Relaxed structures from a DFT study of the intrinsic stacking fault on (111) in a random diamond-cubic Si0.333Ge0.667 alloy

They can include metastable forms and reference structures, such as a clean host or a free molecule. Learned potentials proposed many of the starting structures, and made any amorphous part.

The alloy (Ge96Si48), relaxed in r2SCAN:
144
Lattice="11.8613 -6.8481 0 0 13.6963 0 1.9769 1.1414 19.407" pbc="T T T"
Ge 9.848 7.984 0.35
Si 7.882 -2.271 0.371
Ge 11.856 -2.273 0.433
Ge 1.996 1.148 0.391
Si 5.927 1.134 0.391
Ge 9.885 1.178 0.415
Ge 11.877 4.516 0.371
Si 3.959 4.597 0.428
Ge 7.934 4.577 0.356
Ge 2.012 8.002 0.371
Ge 5.926 7.954 0.365
Si 3.943 11.398 0.419
Ge 7.911 -2.268 2.772
Si 11.897 -2.25 2.833
Ge 2.016 1.163 2.828
Ge 5.903 1.156 2.792
Si 9.919 1.164 2.826
Ge 11.87 4.512 2.827
Si 3.938 4.576 2.806
Ge 7.876 4.584 2.805
Ge 5.911 7.945 2.815
Ge 1.935 7.961 2.821
Ge 9.9 8 2.789
Si 3.95 11.401 2.788
Ge 11.875 -4.52 3.611
Ge 5.894 -1.156 3.627
Ge 9.922 -1.114 3.617
Si 3.96 2.338 3.6
Ge 7.933 2.27 3.599
Si 1.988 5.685 3.602
Si 5.882 5.675 3.599
Ge 9.887 5.707 3.631
Ge 3.927 9.144 3.611
Ge 7.904 9.125 3.616
Si 11.846 2.251 3.661
Ge 2.008 12.538 3.652
Si 9.888 -1.13 6.041
Ge 3.91 2.265 6.028
Ge 1.958 5.747 6.033
Ge 5.918 5.689 6.019
Ge 11.857 -4.587 6.069
Si 5.918 -1.157 6.05
Ge 7.923 2.267 6.057
Si 11.896 2.296 6.053
Ge 9.931 5.713 6.093
Ge 3.916 9.141 6.075
Ge 7.944 9.128 6.078
Si 1.965 12.558 6.086
Si 1.953 1.108 6.845
Ge 5.919 1.104 6.844
Si 11.906 4.541 6.836
Ge 11.829 -2.27 6.874
Ge 7.915 -2.235 6.856
Ge 9.939 1.126 6.858
Ge 3.927 4.566 6.908
Ge 7.913 4.565 6.895
Si 1.95 8.012 6.879
Ge 5.925 7.987 6.869
Si 9.905 7.986 6.878
Ge 3.95 11.45 6.9
Ge 7.933 -2.251 9.328
Ge 11.874 -2.27 9.347
Ge 5.912 1.146 9.307
Ge 9.893 1.103 9.324
Ge 1.95 1.17 9.273
Ge 11.871 4.532 9.26
Si 3.943 4.611 9.333
Si 7.861 4.579 9.311
Si 1.985 7.958 9.274
Ge 5.921 7.952 9.331
Ge 9.919 8.003 9.295
Si 3.96 11.405 9.317
Si 11.861 -4.554 10.14
Ge 11.9 2.236 10.115
Ge 3.935 2.336 10.107
Ge 7.909 2.313 10.11
Si 2 5.738 10.095
Si 5.913 5.673 10.1
Ge 9.858 5.678 10.086
Ge 3.919 9.132 10.13
Ge 7.913 9.132 10.118
Ge 2 12.552 10.093
Ge 5.901 -1.154 10.162
Si 9.902 -1.148 10.164
Si 11.832 -4.542 12.51
Si 9.904 -1.161 12.527
Ge 1.939 5.741 12.509
Ge 5.917 5.675 12.506
Ge 9.899 5.694 12.531
Si 3.96 9.138 12.543
Ge 2.017 12.573 12.535
Si 5.911 -1.141 12.564
Ge 11.869 2.234 12.564
Ge 3.964 2.266 12.555
Ge 7.886 2.282 12.558
Ge 7.935 9.17 12.558
Si 9.917 -3.396 13.321
Ge 7.914 -0.05 13.321
Si 3.992 -0.012 13.328
Ge 1.939 3.425 13.318
Si 5.919 3.417 13.336
Ge 7.904 6.849 13.333
Ge 3.945 6.877 13.35
Ge 11.871 6.887 13.327
Si 11.816 -0.033 13.36
Ge 9.892 3.409 13.401
Ge 2.003 10.262 13.356
Ge 5.905 10.29 13.375
Ge 9.885 -3.381 15.741
Ge 3.969 -0.01 15.726
Si 11.826 -0.013 15.736
Ge 5.934 3.428 15.729
Ge 7.955 -0.021 15.772
Si 9.923 3.387 15.809
Ge 1.924 3.468 15.768
Ge 7.898 6.842 15.772
Ge 11.849 6.804 15.775
Si 3.947 6.872 15.751
Ge 1.965 10.275 15.801
Si 5.953 10.28 15.79
Ge 1.95 7.944 16.532
Si 7.892 -2.293 16.562
Si 11.83 -2.225 16.559
Ge 1.978 1.144 16.555
Ge 5.952 1.133 16.564
Si 9.922 1.138 16.56
Ge 7.943 4.534 16.574
Si 11.843 4.533 16.597
Ge 3.954 4.614 16.552
Ge 5.899 8.001 16.595
Ge 9.883 8.009 16.582
Ge 3.993 11.402 16.611
Ge 7.892 -2.272 18.978
Ge 11.824 -2.247 18.965
Ge 1.984 1.131 18.99
Ge 5.961 1.111 19.012
Ge 9.869 1.142 18.981
Ge 3.986 4.603 19.004
Ge 7.879 4.552 19.022
Si 11.868 4.564 18.962
Ge 1.978 8 18.978
Si 5.933 7.957 19.005
Si 9.873 7.985 18.974
Si 4.003 11.425 19.013

The alloy (Ge96Si48), relaxed in r2SCAN:
144
Lattice="11.8613 -6.8481 0 0 13.6963 0 -1.9769 1.1414 19.4061" pbc="T T T"
Si 7.883 -2.269 0.371
Si 5.93 1.136 0.388
Ge 1.992 1.15 0.4
Ge 9.88 1.176 0.409
Ge -0.013 4.576 0.435
Si 3.961 4.599 0.427
Ge 7.931 4.575 0.361
Ge 2.01 8.003 0.381
Ge 5.926 7.951 0.356
Ge 9.846 7.984 0.351
Ge 0.01 11.362 0.371
Si 3.944 11.398 0.415
Ge 9.897 -5.695 2.791
Ge 7.916 -2.263 2.774
Ge 2.013 1.164 2.839
Ge 5.912 1.158 2.789
Si 9.913 1.162 2.818
Si 0.027 4.598 2.835
Si 3.945 4.577 2.805
Ge 7.875 4.583 2.812
Ge 5.914 7.942 2.802
Ge 1.934 7.961 2.835
Ge 0.002 11.358 2.826
Si 3.955 11.398 2.781
Ge 5.898 -1.153 3.619
Ge 9.92 -1.105 3.638
Ge 0.006 2.332 3.622
Si 3.97 2.337 3.59
Ge 7.939 2.268 3.613
Si 1.986 5.673 3.59
Si 5.886 5.681 3.614
Ge 9.885 5.71 3.636
Ge 3.939 9.141 3.608
Ge 7.898 9.129 3.608
Ge 2.008 12.528 3.636
Si -0.031 9.097 3.658
Si 5.933 -1.142 6.039
Ge 3.959 2.28 6.012
Ge 1.96 5.696 6.014
Ge 5.954 5.714 6.043
Si -0.031 9.11 6.048
Si 9.874 -1.092 6.073
Ge -0.054 2.276 6.082
Ge 7.959 2.285 6.08
Ge 9.874 5.719 6.099
Ge 3.984 9.133 6.072
Ge 7.904 9.127 6.068
Si 1.983 12.525 6.057
Ge 1.964 1.101 6.84
Ge 1.95 8.001 6.847
Ge 3.974 -2.243 6.873
Ge 7.906 -2.241 6.863
Ge 5.946 1.109 6.851
Si 9.924 1.134 6.89
Ge -0.048 4.593 6.905
Ge 3.949 4.568 6.892
Si 7.913 4.561 6.855
Si 5.946 7.988 6.861
Si 9.854 7.992 6.881
Ge 0.027 11.379 6.88
Ge 9.854 -5.673 9.297
Ge 3.983 -2.256 9.338
Ge 7.923 -2.266 9.342
Ge 1.965 1.145 9.304
Ge 5.929 1.1 9.318
Si 9.907 1.108 9.284
Ge 7.904 4.539 9.27
Si -0.01 4.618 9.333
Si 3.908 4.578 9.308
Ge 1.964 7.954 9.316
Ge 5.964 7.999 9.284
Si 0.01 11.39 9.304
Si 7.901 -4.55 10.142
Si 9.91 -1.111 10.104
Ge 7.945 2.233 10.1
Ge -0.013 2.34 10.106
Ge 3.954 2.314 10.115
Si 1.961 5.676 10.094
Ge 5.896 5.682 10.095
Ge 9.911 5.699 10.083
Ge -0.028 9.131 10.143
Ge 3.958 9.126 10.112
Si 5.951 -1.147 10.166
Ge 1.946 12.539 10.157
Si 7.876 -4.539 12.511
Si 5.953 -1.161 12.528
Ge 9.848 -1.109 12.514
Ge 1.966 5.677 12.503
Ge 5.943 5.697 12.537
Ge 9.929 5.721 12.528
Ge 7.916 2.232 12.553
Ge 0.015 2.268 12.554
Ge 3.933 2.284 12.561
Si 0.011 9.136 12.552
Ge 3.982 9.168 12.555
Si 1.958 12.554 12.56
Si 5.963 -3.396 13.321
Ge 9.849 -3.425 13.319
Ge 3.962 -0.05 13.318
Si 0.041 -0.012 13.327
Si 1.968 3.42 13.338
Ge 3.951 6.85 13.338
Ge 7.923 6.887 13.322
Si 7.865 -0.033 13.361
Ge 5.943 3.409 13.398
Ge 9.912 3.412 13.353
Ge -0.005 6.874 13.352
Ge 1.957 10.291 13.377
Ge 5.93 -3.382 15.741
Ge 0.016 -0.01 15.726
Si 7.874 -0.013 15.736
Ge 1.98 3.43 15.731
Ge 9.833 -3.381 15.768
Ge 4.001 -0.021 15.769
Si 5.97 3.386 15.806
Ge 9.872 3.426 15.799
Ge 3.944 6.843 15.775
Ge 7.899 6.803 15.771
Si -0.005 6.871 15.753
Si 2.002 10.281 15.791
Ge 9.858 1.096 16.534
Ge 9.885 -5.705 16.556
Si 7.875 -2.226 16.556
Ge 1.998 1.135 16.565
Si 5.967 1.138 16.556
Ge 3.989 4.534 16.573
Si 7.887 4.533 16.595
Ge -0.002 4.614 16.558
Ge 1.943 8.002 16.596
Ge 5.931 8.007 16.58
Ge 0.037 11.401 16.61
Si 3.938 11.405 16.562
Ge 3.939 -2.272 18.978
Ge 7.866 -2.248 18.961
Ge 2.004 1.114 19.015
Ge 5.912 1.141 18.974
Ge 9.884 1.153 18.98
Ge 0.028 4.605 19.011
Ge 3.925 4.553 19.019
Si 7.908 4.564 18.96
Si 1.975 7.958 19.005
Si 5.919 7.982 18.972
Ge 9.889 7.979 18.993
Si 0.045 11.425 19.014

The alloy (Ge96Si48), relaxed in r2SCAN:
144
Lattice="11.8613 -6.8481 0 0 13.6963 0 0 -2.2827 19.4073" pbc="T T T"
Ge 9.85 -5.712 0.351
Si 3.944 -2.297 0.421
Si 7.883 -2.268 0.374
Ge 11.85 -2.273 0.43
Ge 1.993 1.148 0.394
Si 5.931 1.133 0.386
Ge 9.881 1.174 0.416
Si 3.959 4.596 0.432
Ge 7.932 4.572 0.353
Ge 5.925 7.949 0.358
Ge 2.008 7.999 0.377
Ge 0.014 11.36 0.365
Ge 9.903 -5.693 2.792
Si 3.951 -2.292 2.791
Ge 7.915 -2.26 2.777
Ge 2.013 1.163 2.833
Ge 5.91 1.156 2.786
Si 9.915 1.161 2.829
Si 0.031 4.598 2.827
Si 3.942 4.575 2.813
Ge 7.876 4.58 2.8
Ge 5.912 7.94 2.803
Ge 1.93 7.958 2.831
Ge 0.005 11.359 2.817
Ge 7.9 -4.568 3.597
Ge 2 -1.16 3.647
Ge 5.897 -1.149 3.63
Ge 9.928 -1.112 3.64
Ge 0.014 2.336 3.622
Si 3.967 2.33 3.589
Ge 7.933 2.269 3.612
Si 1.982 5.676 3.601
Si 5.89 5.675 3.608
Ge 9.886 5.705 3.618
Ge 3.932 9.14 3.598
Si 11.836 2.255 3.662
Ge 7.913 -4.545 6.049
Ge 3.953 2.265 6.011
Ge 1.936 5.692 6.031
Ge 5.963 5.677 6.034
Ge 11.849 -4.52 6.084
Si 1.943 -1.166 6.076
Si 5.926 -1.137 6.054
Si 9.916 -1.109 6.077
Ge 7.952 2.276 6.08
Si 11.835 2.294 6.056
Ge 9.901 5.675 6.074
Ge 3.938 9.141 6.055
Si 9.929 1.133 6.844
Si 0.014 11.385 6.847
Ge 9.881 -5.713 6.896
Si 11.831 -2.255 6.897
Ge 3.949 -2.247 6.861
Ge 7.917 -2.233 6.852
Ge 1.962 1.113 6.889
Ge 5.938 1.117 6.878
Ge 3.945 4.554 6.869
Si 7.932 4.551 6.863
Ge 1.935 8.001 6.878
Ge 5.934 7.991 6.873
Ge 3.941 -2.268 9.32
Ge 7.907 -2.31 9.32
Ge 9.894 1.115 9.264
Si 1.973 1.184 9.322
Si 5.886 1.151 9.299
Si 0.011 4.54 9.286
Ge 3.943 4.53 9.33
Ge 7.939 4.578 9.285
Ge 11.839 4.59 9.276
Si 1.973 7.974 9.301
Ge 5.955 8.007 9.336
Ge 9.901 -5.699 9.361
Ge 9.92 -1.184 10.115
Ge 1.96 -1.086 10.114
Ge 5.933 -1.104 10.127
Si 3.94 2.248 10.092
Si 0.03 2.313 10.093
Ge 7.878 2.256 10.083
Ge 1.945 5.711 10.136
Ge 5.936 5.7 10.125
Si 9.884 5.711 10.14
Ge 0.025 9.127 10.095
Ge 3.919 9.116 10.146
Si 7.923 -4.569 10.156
Si 7.927 -4.582 12.521
Ge 11.828 -4.531 12.506
Ge 3.942 2.252 12.502
Ge 7.921 2.272 12.529
Si 1.987 5.716 12.548
Si 9.856 5.728 12.511
Ge 0.042 9.149 12.537
Ge 1.987 -1.155 12.561
Ge 9.89 -1.187 12.564
Ge 5.909 -1.137 12.57
Ge 5.959 5.743 12.563
Si 3.932 9.132 12.553
Ge 11.823 -6.845 13.319
Ge 5.936 -3.472 13.317
Si 3.942 -0.002 13.34
Ge 5.928 3.425 13.337
Ge 1.972 3.454 13.349
Ge 9.896 3.463 13.327
Si 7.942 6.879 13.318
Si 2.017 10.262 13.329
Si 9.841 -3.456 13.355
Ge 7.917 -0.01 13.404
Ge 0.028 6.839 13.357
Ge 3.932 6.87 13.376
Si 9.85 -3.437 15.731
Ge 3.956 0.007 15.732
Ge 7.907 6.893 15.739
Ge 1.994 10.262 15.727
Ge 11.808 -6.802 15.769
Ge 5.976 -3.445 15.769
Si 7.946 -0.035 15.81
Ge 11.85 0.003 15.801
Si 1.971 3.448 15.75
Ge 5.922 3.418 15.776
Ge 9.873 3.379 15.775
Si 3.978 6.857 15.791
Ge 11.834 -2.329 16.531
Si 9.852 -5.649 16.558
Ge 3.975 -2.29 16.565
Si 7.945 -2.287 16.554
Ge 5.965 1.108 16.575
Si 9.866 1.107 16.597
Ge 1.975 1.19 16.556
Ge 3.921 4.576 16.596
Ge 7.908 4.585 16.581
Ge 2.016 7.975 16.613
Si 5.916 7.98 16.564
Ge 0.001 11.414 16.552
Ge 9.844 -5.673 18.963
Ge 3.983 -2.313 19.014
Ge 7.892 -2.285 18.974
Ge 11.859 -2.274 18.977
Ge 5.9 1.126 19.021
Si 9.889 1.135 18.961
Ge 2.006 1.179 19.009
Si 3.952 4.53 19.007
Si 7.897 4.558 18.974
Si 2.027 7.997 19.015
Ge 5.916 7.999 18.982
Ge 0.006 11.4 18.988

The alloy (Ge96Si48), relaxed in r2SCAN:
144
Lattice="11.8613 -6.8481 0 0 13.6963 0 -1.9769 1.1414 19.4066" pbc="T T T"
Si 7.885 -2.27 0.376
Ge 1.997 1.148 0.404
Si 5.928 1.136 0.392
Ge 9.881 1.176 0.419
Ge -0.011 4.573 0.432
Si 3.959 4.6 0.441
Ge 7.933 4.576 0.359
Ge 2.008 8.003 0.385
Ge 5.924 7.953 0.366
Ge 9.848 7.983 0.357
Ge 0.012 11.359 0.381
Si 3.942 11.4 0.414
Ge 9.899 -5.697 2.799
Ge 7.916 -2.263 2.778
Ge 2.017 1.162 2.842
Ge 5.907 1.158 2.793
Si 9.913 1.161 2.83
Si 0.029 4.595 2.831
Si 3.94 4.58 2.822
Ge 7.876 4.584 2.808
Ge 5.909 7.947 2.813
Ge 1.929 7.963 2.839
Ge 0.001 11.355 2.838
Si 3.949 11.404 2.781
Ge 5.896 -1.154 3.616
Ge 9.926 -1.112 3.632
Ge 0.015 2.329 3.619
Si 3.968 2.337 3.6
Ge 7.933 2.271 3.606
Si 1.977 5.68 3.599
Si 5.89 5.682 3.611
Ge 9.884 5.705 3.637
Ge 7.899 9.129 3.604
Ge 3.929 9.15 3.605
Ge 2.004 12.532 3.642
Si -0.03 9.094 3.671
Si 5.931 -1.147 6.018
Si 9.911 -1.125 6.046
Ge 3.97 2.287 6.006
Ge 1.921 5.727 6.008
Ge 5.961 5.725 6.017
Si -0.038 9.103 6.047
Ge 7.915 9.12 6.043
Ge 3.929 9.166 6.049
Si 1.959 12.547 6.049
Ge 0.004 2.252 6.061
Ge 7.95 2.286 6.05
Ge 9.902 5.694 6.085
Ge 3.956 -0.038 6.829
Ge 7.909 -0.039 6.822
Si 9.918 3.401 6.842
Ge 3.937 6.854 6.832
Si 7.924 6.857 6.846
Si 0.035 13.674 6.826
Ge 5.934 -3.391 6.854
Ge 9.891 -3.391 6.861
Ge 1.982 3.432 6.875
Ge 5.952 3.427 6.876
Si -0.041 6.868 6.866
Ge 1.908 10.282 6.871
Ge 0.036 0.005 9.241
Ge 5.949 -3.399 9.318
Ge 9.861 -3.39 9.331
Ge 3.993 -0.016 9.307
Ge 7.911 -0.037 9.293
Si 5.928 3.422 9.288
Ge 9.897 3.403 9.263
Si 1.984 3.461 9.292
Si -0.01 6.815 9.27
Ge 3.898 6.824 9.294
Ge 7.891 6.894 9.266
Si 1.957 10.26 9.295
Si 7.9 -4.547 10.136
Si 5.956 -1.142 10.144
Si 9.905 -1.11 10.096
Ge 0.035 2.307 10.088
Ge 3.952 2.321 10.089
Ge 7.879 2.28 10.092
Si 1.923 5.688 10.065
Ge 5.918 5.68 10.087
Ge 9.894 5.721 10.068
Ge 0.028 9.087 10.125
Ge 3.925 9.146 10.09
Ge 1.989 12.514 10.133
Si 7.876 -4.541 12.523
Si 5.953 -1.16 12.526
Ge 9.848 -1.11 12.521
Ge 1.952 5.681 12.494
Ge 5.944 5.7 12.545
Ge 9.928 5.727 12.529
Ge 7.903 2.239 12.559
Ge 0.023 2.26 12.554
Ge 3.935 2.285 12.558
Si 0.017 9.129 12.553
Ge 3.971 9.174 12.553
Si 1.964 12.549 12.557
Si 5.958 -3.395 13.323
Ge 9.854 -3.429 13.325
Si 0.046 -0.017 13.328
Ge 3.962 -0.05 13.325
Si 1.969 3.423 13.335
Ge 9.912 3.412 13.345
Ge 3.942 6.854 13.335
Ge 7.922 6.888 13.339
Si 7.861 -0.031 13.363
Ge 5.935 3.414 13.415
Ge -0.01 6.874 13.369
Ge 1.952 10.292 13.392
Ge 5.928 -3.381 15.743
Si 7.873 -0.012 15.738
Ge 1.983 3.432 15.729
Ge 0.019 13.683 15.728
Ge 9.837 -3.384 15.776
Ge 4.002 -0.02 15.776
Si 5.967 3.388 15.819
Ge 9.873 3.424 15.794
Ge 3.942 6.844 15.776
Ge 7.9 6.803 15.785
Si -0.006 6.87 15.767
Si 2.001 10.28 15.803
Ge 9.857 1.096 16.538
Ge 9.891 -5.709 16.564
Si 7.877 -2.228 16.556
Ge 2 1.136 16.564
Si 5.969 1.137 16.563
Ge 3.988 4.536 16.581
Si 7.891 4.53 16.6
Ge 0.003 4.611 16.564
Ge 1.945 8 16.606
Ge 5.93 8.008 16.584
Ge 0.037 11.399 16.615
Si 3.939 11.405 16.569
Ge 3.94 -2.272 18.984
Ge 7.868 -2.251 18.963
Ge 2.007 1.114 19.013
Ge 5.915 1.14 18.982
Ge 9.884 1.152 18.984
Ge 0.032 4.602 19.016
Ge 3.923 4.554 19.028
Si 7.913 4.561 18.965
Si 1.976 7.957 19.015
Si 5.918 7.983 18.977
Ge 9.894 7.975 19.001
Si 0.045 11.423 19.018

The alloy (Ge96Si48), relaxed in r2SCAN:
144
Lattice="11.8613 -6.8481 0 0 13.6963 0 0 -2.2827 19.4065" pbc="T T T"
Ge 9.849 -5.712 0.357
Si 3.942 -2.295 0.418
Si 7.884 -2.271 0.377
Ge 11.851 -2.277 0.436
Ge 1.998 1.147 0.399
Si 5.93 1.134 0.395
Ge 9.88 1.175 0.419
Si 3.96 4.601 0.437
Ge 7.932 4.577 0.359
Ge 2.007 8 0.389
Ge 5.925 7.95 0.362
Ge 0.012 11.358 0.379
Ge 9.902 -5.697 2.797
Si 3.947 -2.291 2.786
Ge 7.916 -2.267 2.78
Ge 2.02 1.16 2.836
Ge 5.909 1.155 2.797
Si 9.912 1.16 2.831
Si 0.032 4.59 2.834
Si 3.943 4.581 2.818
Ge 7.877 4.584 2.807
Ge 5.911 7.942 2.809
Ge 1.928 7.959 2.844
Ge 0.001 11.352 2.834
Ge 7.899 -4.573 3.604
Ge 1.997 -1.163 3.646
Ge 5.896 -1.158 3.623
Ge 9.928 -1.115 3.63
Ge 0.021 2.324 3.618
Si 3.968 2.34 3.593
Ge 7.932 2.275 3.608
Si 1.98 5.675 3.605
Si 5.892 5.68 3.613
Ge 9.886 5.706 3.628
Ge 3.931 9.147 3.598
Si 11.83 2.247 3.673
Ge 7.915 -4.585 6.044
Si 5.93 -1.151 6.026
Si 9.915 -1.127 6.043
Ge 3.964 2.294 5.997
Ge 1.926 5.72 6.017
Ge 5.962 5.723 6.022
Ge 3.934 9.163 6.038
Si 1.948 -1.144 6.055
Ge 0.007 2.244 6.06
Ge 7.946 2.295 6.054
Si 11.822 2.261 6.05
Ge 9.903 5.698 6.073
Ge 9.895 -3.399 6.846
Ge 3.949 -0.028 6.809
Ge 7.915 -0.035 6.808
Si 9.915 3.416 6.844
Ge 3.94 6.857 6.832
Ge 5.935 -3.402 6.86
Si 0.02 -0.022 6.854
Si 11.826 0.02 6.857
Ge 1.977 3.424 6.894
Ge 5.941 3.427 6.886
Si 7.93 6.848 6.851
Ge 1.918 10.281 6.859
Ge 11.843 -6.833 9.285
Ge 5.962 -3.441 9.325
Ge 9.903 -3.446 9.308
Ge 3.949 0.034 9.276
Ge 7.917 -0.002 9.269
Si 1.972 3.399 9.32
Si 5.883 3.413 9.306
Ge 9.888 3.463 9.266
Si 0.008 6.842 9.253
Ge 3.933 6.837 9.292
Ge 7.93 6.857 9.276
Si 1.975 10.269 9.279
Si 7.935 -4.578 10.129
Ge 1.973 -1.167 10.094
Ge 5.934 -1.128 10.119
Ge 9.92 -1.128 10.102
Si 0.029 2.29 10.089
Si 3.933 2.309 10.078
Ge 7.874 2.303 10.076
Ge 1.94 5.679 10.119
Ge 5.932 5.684 10.095
Si 9.885 5.724 10.114
Ge 0.025 9.114 10.069
Ge 3.926 9.14 10.13
Si 7.931 -4.59 12.515
Ge 11.825 -4.545 12.515
Ge 3.94 2.261 12.503
Ge 7.918 2.281 12.537
Si 1.982 5.714 12.549
Si 9.855 5.733 12.507
Ge 0.044 9.144 12.533
Ge 1.993 -1.167 12.56
Ge 9.89 -1.18 12.567
Ge 5.912 -1.14 12.576
Ge 5.956 5.746 12.555
Si 3.934 9.135 12.555
Ge 11.827 -6.857 13.329
Ge 5.941 -3.478 13.324
Si 3.943 -0.001 13.335
Ge 5.925 3.431 13.349
Ge 9.899 3.466 13.33
Si 7.94 6.877 13.321
Si 2.018 10.255 13.339
Si 9.84 -3.457 13.354
Ge 7.916 -0.006 13.412
Ge 1.966 3.453 13.359
Ge 0.027 6.838 13.367
Ge 3.929 6.87 13.376
Si 9.85 -3.435 15.732
Ge 3.955 0.009 15.73
Ge 7.906 6.892 15.741
Ge 1.993 10.26 15.735
Ge 11.811 -6.808 15.778
Ge 5.979 -3.447 15.774
Si 7.944 -0.033 15.817
Ge 11.851 0.003 15.81
Si 1.969 3.448 15.759
Ge 5.92 3.421 15.786
Ge 9.876 3.382 15.779
Si 3.977 6.858 15.792
Ge 11.832 -2.328 16.539
Si 9.852 -5.648 16.556
Ge 3.977 -2.287 16.563
Si 7.945 -2.284 16.56
Ge 5.962 1.112 16.582
Si 9.865 1.111 16.602
Ge 1.977 1.191 16.562
Ge 3.918 4.581 16.601
Ge 7.908 4.588 16.585
Ge 2.016 7.976 16.62
Si 5.915 7.98 16.567
Ge 0.002 11.414 16.566
Ge 9.845 -5.672 18.963
Ge 3.985 -2.309 19.012
Ge 7.891 -2.283 18.981
Ge 11.859 -2.273 18.986
Ge 5.9 1.129 19.029
Si 9.888 1.139 18.966
Ge 2.008 1.179 19.014
Si 3.951 4.536 19.011
Si 7.897 4.561 18.976
Si 2.024 7.998 19.022
Ge 5.915 8 18.984
Ge 0.007 11.4 19.001

The alloy (Ge96Si48), relaxed in r2SCAN:
144
Lattice="11.8613 -6.8481 0 0 13.6963 0 1.9769 1.1414 19.4077" pbc="T T T"
Si 7.885 -2.27 0.377
Ge 11.852 -2.275 0.433
Ge 1.999 1.148 0.4
Si 5.927 1.136 0.395
Ge 9.882 1.177 0.418
Ge 11.874 4.511 0.379
Si 3.96 4.6 0.434
Ge 7.933 4.577 0.36
Ge 2.009 8.001 0.383
Ge 5.925 7.954 0.362
Ge 9.848 7.984 0.36
Si 3.943 11.4 0.419
Ge 7.918 -2.265 2.779
Si 11.894 -2.253 2.83
Ge 2.022 1.162 2.839
Ge 5.907 1.16 2.796
Si 9.915 1.162 2.829
Ge 11.864 4.506 2.835
Si 3.942 4.582 2.814
Ge 7.879 4.584 2.81
Ge 5.913 7.948 2.81
Ge 1.932 7.959 2.836
Ge 9.902 8 2.801
Si 3.95 11.405 2.788
Ge 11.882 -4.519 3.612
Ge 5.9 -1.153 3.62
Ge 9.927 -1.112 3.626
Si 3.967 2.343 3.6
Ge 7.932 2.271 3.607
Si 1.981 5.677 3.603
Si 5.889 5.682 3.603
Ge 9.887 5.706 3.635
Ge 3.929 9.146 3.601
Ge 7.902 9.127 3.614
Ge 2 12.532 3.646
Si 11.835 2.245 3.668
Si 5.936 -1.144 6.022
Si 9.913 -1.124 6.037
Ge 3.964 2.298 6.008
Si 11.826 2.254 6.044
Ge 1.925 5.721 6.016
Ge 5.956 5.724 6.006
Ge 3.926 9.159 6.041
Ge 11.869 -4.596 6.05
Ge 7.947 2.285 6.053
Ge 9.904 5.697 6.083
Ge 7.915 9.116 6.058
Si 1.951 12.549 6.056
Ge 3.955 -0.029 6.805
Ge 7.919 -0.04 6.833
Si 9.919 3.402 6.829
Si 7.917 6.842 6.843
Si 11.889 6.837 6.839
Ge 3.94 6.852 6.843
Ge 5.923 10.303 6.846
Ge 9.904 -3.389 6.851
Si 11.822 0.016 6.857
Ge 1.973 3.429 6.899
Ge 5.95 3.433 6.879
Ge 1.912 10.278 6.871
Ge 9.904 3.407 9.243
Ge 9.931 -3.39 9.316
Ge 3.965 0.015 9.269
Ge 7.952 -0.021 9.309
Si 11.867 -0.035 9.256
Si 1.948 3.45 9.329
Si 5.918 3.453 9.295
Ge 3.922 6.801 9.311
Ge 7.86 6.824 9.263
Ge 11.875 6.899 9.262
Si 1.962 10.253 9.297
Ge 5.915 10.279 9.303
Si 11.893 -4.538 10.123
Si 9.943 -1.119 10.123
Ge 11.883 2.231 10.089
Ge 3.942 2.33 10.089
Ge 7.884 2.307 10.086
Si 1.925 5.692 10.077
Si 5.907 5.674 10.083
Ge 9.889 5.708 10.073
Ge 3.92 9.124 10.134
Ge 7.919 9.135 10.101
Ge 1.98 12.528 10.082
Ge 5.941 -1.132 10.157
Si 11.837 -4.541 12.514
Si 9.915 -1.155 12.513
Ge 1.922 5.729 12.51
Ge 5.918 5.679 12.506
Ge 9.901 5.701 12.534
Ge 2.019 12.57 12.54
Si 5.919 -1.136 12.573
Ge 11.86 2.228 12.56
Ge 3.97 2.267 12.557
Ge 7.887 2.285 12.554
Si 3.962 9.14 12.558
Ge 7.934 9.169 12.56
Si 9.919 -3.391 13.316
Si 3.996 -0.012 13.334
Ge 7.924 -0.048 13.325
Ge 1.942 3.419 13.334
Si 5.923 3.421 13.339
Ge 3.937 6.872 13.348
Ge 7.905 6.852 13.343
Ge 11.876 6.889 13.337
Si 11.813 -0.034 13.373
Ge 9.891 3.413 13.402
Ge 1.998 10.259 13.361
Ge 5.908 10.294 13.386
Ge 9.883 -3.379 15.739
Ge 3.968 -0.011 15.733
Si 11.825 -0.013 15.746
Ge 5.935 3.429 15.732
Ge 7.959 -0.02 15.776
Si 9.92 3.388 15.811
Ge 1.927 3.465 15.782
Ge 7.898 6.843 15.781
Ge 11.85 6.805 15.784
Si 3.942 6.868 15.752
Ge 1.961 10.272 15.806
Si 5.954 10.281 15.798
Ge 1.947 7.941 16.54
Si 7.892 -2.291 16.567
Si 11.828 -2.228 16.562
Ge 1.977 1.141 16.568
Ge 5.952 1.133 16.565
Si 9.921 1.139 16.567
Ge 7.941 4.533 16.58
Si 11.839 4.532 16.601
Ge 3.954 4.611 16.561
Ge 5.893 7.999 16.597
Ge 9.882 8.011 16.586
Ge 3.989 11.399 16.616
Ge 7.893 -2.271 18.983
Ge 11.821 -2.251 18.967
Ge 1.984 1.128 19.004
Ge 5.961 1.112 19.013
Ge 9.867 1.142 18.986
Ge 3.985 4.602 19.013
Ge 7.877 4.553 19.028
Si 11.864 4.562 18.965
Ge 1.975 7.999 18.985
Si 5.928 7.957 19.009
Si 9.872 7.984 18.978
Si 3.999 11.422 19.02
